Relaxed structures: LuTeH

In LuTeH, a fraction x of the Te atoms was replaced by Se. Every composition used one cell of 9 atoms with 3 of these sites, and the atoms and the lattice relaxed.

LuTeH (P-6m2), relaxed in PBEsol (VASP):
{"group": "P-6m2", "cell": {"a": 3.863, "c": 4.084}, "sites": [["H", "1c", "1/3", "2/3", 0], ["Lu", "1a", 0, 0, 0], ["Te", "1f", "2/3", "1/3", 0.5]]}

LuTeH (P-6m2), relaxed in PBEsol+D3(BJ) (GPAW):
{"group": "P-6m2", "cell": {"a": 3.803, "c": 4.023}, "sites": [["H", "1c", "1/3", "2/3", 0], ["Lu", "1a", 0, 0, 0], ["Te", "1f", "2/3", "1/3", 0.5]]}

LuTeH (P-6m2), relaxed in SCAN+rVV10 (VASP):
{"group": "P-6m2", "cell": {"a": 3.878, "c": 4.108}, "sites": [["H", "1c", "1/3", "2/3", 0], ["Lu", "1a", 0, 0, 0], ["Te", "1f", "2/3", "1/3", 0.5]]}

LuTeH (P-6m2), relaxed in vdW-DF-cx (SIESTA):
{"group": "P-6m2", "cell": {"a": 3.891, "c": 4.128}, "sites": [["H", "1c", "1/3", "2/3", 0], ["Lu", "1a", 0, 0, 0], ["Te", "1f", "2/3", "1/3", 0.5]]}

Lu3Te2SeH3 (R32), relaxed in PBEsol (VASP):
{"group": "R32", "cell": {"a": 6.612, "c": 11.961}, "sites": [["H", "9d", 0, 0.6686, 0], ["Lu", "9d", 0, 0.3415, 0], ["Se", "3b", 0, 0, 0.5], ["Te", "6c", 0, 0, 0.1646]]}

Lu3Te2SeH3 (R32), relaxed in PBEsol+D3(BJ) (GPAW):
{"group": "R32", "cell": {"a": 6.513, "c": 11.79}, "sites": [["H", "9d", 0, 0.6693, 0], ["Lu", "9d", 0, 0.3415, 0], ["Se", "3b", 0, 0, 0.5], ["Te", "6c", 0, 0, 0.1645]]}

Lu3Te2SeH3 (R32), relaxed in SCAN+rVV10 (VASP):
{"group": "R32", "cell": {"a": 6.633, "c": 12.027}, "sites": [["H", "9d", 0, 0.6677, 0], ["Lu", "9d", 0, 0.3419, 0], ["Se", "3b", 0, 0, 0.5], ["Te", "6c", 0, 0, 0.1646]]}

Lu3Te2SeH3 (R32), relaxed in HSE06 (VASP):
{"group": "R32", "cell": {"a": 6.711, "c": 12.146}, "sites": [["H", "9e", 0, 0.6676, 0.5], ["Lu", "9e", 0, 0.3417, 0.5], ["Se", "3a", 0, 0, 0], ["Te", "6c", 0, 0, 0.3353]]}

Lu3Te2SeH3 (R32), relaxed in vdW-DF-cx (SIESTA):
{"group": "R32", "cell": {"a": 6.657, "c": 12.081}, "sites": [["H", "9d", 0, 0.6677, 0], ["Lu", "9d", 0, 0.3415, 0], ["Se", "3b", 0, 0, 0.5], ["Te", "6c", 0, 0, 0.1646]]}

Lu3TeSe2H3 (R32), relaxed in PBEsol (VASP):
{"group": "R32", "cell": {"a": 6.52, "c": 11.657}, "sites": [["H", "9d", 0, 0.6638, 0], ["Lu", "9d", 0, 0.3245, 0], ["Se", "6c", 0, 0, 0.1674], ["Te", "3b", 0, 0, 0.5]]}

Lu3TeSe2H3 (R32), relaxed in PBEsol+D3(BJ) (GPAW):
{"group": "R32", "cell": {"a": 6.429, "c": 11.495}, "sites": [["H", "9d", 0, 0.6634, 0], ["Lu", "9d", 0, 0.3246, 0], ["Se", "6c", 0, 0, 0.1678], ["Te", "3b", 0, 0, 0.5]]}

Lu3TeSe2H3 (R32), relaxed in SCAN+rVV10 (VASP):
{"group": "R32", "cell": {"a": 6.534, "c": 11.715}, "sites": [["H", "9d", 0, 0.6646, 0], ["Lu", "9d", 0, 0.3251, 0], ["Se", "6c", 0, 0, 0.167], ["Te", "3b", 0, 0, 0.5]]}

Lu3TeSe2H3 (R32), relaxed in HSE06 (VASP):
{"group": "R32", "cell": {"a": 6.613, "c": 11.835}, "sites": [["H", "9d", 0, 0.6649, 0], ["Lu", "9d", 0, 0.3242, 0], ["Se", "6c", 0, 0, 0.1672], ["Te", "3b", 0, 0, 0.5]]}

LuSeH (P-6m2), relaxed in r2SCAN (VASP):
{"group": "P-6m2", "cell": {"a": 3.744, "c": 3.842}, "sites": [["H", "1c", "1/3", "2/3", 0], ["Lu", "1a", 0, 0, 0], ["Se", "1f", "2/3", "1/3", 0.5]]}

LuSeH (P-6m2), relaxed in PBEsol (VASP):
{"group": "P-6m2", "cell": {"a": 3.703, "c": 3.779}, "sites": [["H", "1c", "1/3", "2/3", 0], ["Lu", "1a", 0, 0, 0], ["Se", "1f", "2/3", "1/3", 0.5]]}

LuSeH (P-6m2), relaxed in PBEsol+D3(BJ) (GPAW):
{"group": "P-6m2", "cell": {"a": 3.655, "c": 3.729}, "sites": [["H", "1c", "1/3", "2/3", 0], ["Lu", "1a", 0, 0, 0], ["Se", "1f", "2/3", "1/3", 0.5]]}

LuSeH (P-6m2), relaxed in SCAN+rVV10 (VASP):
{"group": "P-6m2", "cell": {"a": 3.718, "c": 3.802}, "sites": [["H", "1c", "1/3", "2/3", 0], ["Lu", "1a", 0, 0, 0], ["Se", "1f", "2/3", "1/3", 0.5]]}

LuSeH (P-6m2), relaxed in HSE06 (VASP):
{"group": "P-6m2", "cell": {"a": 3.751, "c": 3.836}, "sites": [["H", "1c", "1/3", "2/3", 0], ["Lu", "1a", 0, 0, 0], ["Se", "1f", "2/3", "1/3", 0.5]]}
